Relaxed crystal structures

Li2ScAl (Fm-3m), relaxed in r2SCAN:
{"group": "Fm-3m", "cell": {"a": 6.455}, "sites": [["Al", "4a", 0, 0, 0], ["Sc", "4b", 0.5, 0.5, 0.5], ["Li", "8c", 0.25, 0.25, 0.25]]}

Li4Al2Si (R-3m), relaxed in r2SCAN:
{"group": "R-3m", "cell": {"a": 4.423, "c": 18.978}, "sites": [["Si", "3a", 0, 0, 0], ["Li", "6c", 0, 0, 0.1411], ["Li", "6c", 0, 0, 0.289], ["Al", "6c", 0, 0, 0.4303]]}

Li4MgTiAl2 (R-3m), relaxed in r2SCAN:
{"group": "R-3m", "cell": {"a": 4.481, "c": 22.452}, "sites": [["Ti", "3a", 0, 0, 0], ["Mg", "3b", 0, 0, 0.5], ["Al", "6c", 0, 0, 0.2576], ["Li", "6c", 0, 0, 0.1258], ["Li", "6c", 0, 0, 0.3786]]}

Li5NbAl2 (R-3m), relaxed in r2SCAN:
{"group": "R-3m", "cell": {"a": 4.428, "c": 22.175}, "sites": [["Nb", "3a", 0, 0, 0], ["Li", "3b", 0, 0, 0.5], ["Al", "6c", 0, 0, 0.2652], ["Li", "6c", 0, 0, 0.1264], ["Li", "6c", 0, 0, 0.3854]]}

Li2ScAl (I4/mmm), relaxed in r2SCAN:
{"group": "I4/mmm", "cell": {"a": 4.681, "c": 12.572}, "sites": [["Al", "4e", 0, 0, 0.1209], ["Sc", "4e", 0, 0, 0.3631], ["Li", "4c", 0, 0.5, 0], ["Li", "4d", 0, 0.5, 0.25]]}

Li4ScAl3 (Im-3m), relaxed in r2SCAN:
{"group": "Im-3m", "cell": {"a": 6.443}, "sites": [["Sc", "2a", 0, 0, 0], ["Al", "6b", 0, 0.5, 0.5], ["Li", "8c", 0.25, 0.25, 0.25]]}

Li4TiAl2 (I4/mmm), relaxed in r2SCAN:
{"group": "I4/mmm", "cell": {"a": 2.905, "c": 28.787}, "sites": [["Ti", "2a", 0, 0, 0], ["Al", "4e", 0, 0, 0.4335], ["Li", "4e", 0, 0, 0.1316], ["Li", "4e", 0, 0, 0.2899]]}

Li7Ti2Al3 (P4mm), relaxed in r2SCAN:
{"group": "P4mm", "cell": {"a": 4.03, "c": 12.81}, "sites": [["Ti", "2c", 0.5, 0, 0], ["Al", "1a", 0, 0, 0.156], ["Al", "1b", 0.5, 0.5, 0.1562], ["Li", "2c", 0.5, 0, 0.308], ["Li", "1a", 0, 0, 0.4973], ["Li", "1b", 0.5, 0.5, 0.4868], ["Li", "2c", 0.5, 0, 0.6748], ["Al", "1a", 0, 0, 0.8405], ["Li", "1b", 0.5, 0.5, 0.8326]]}
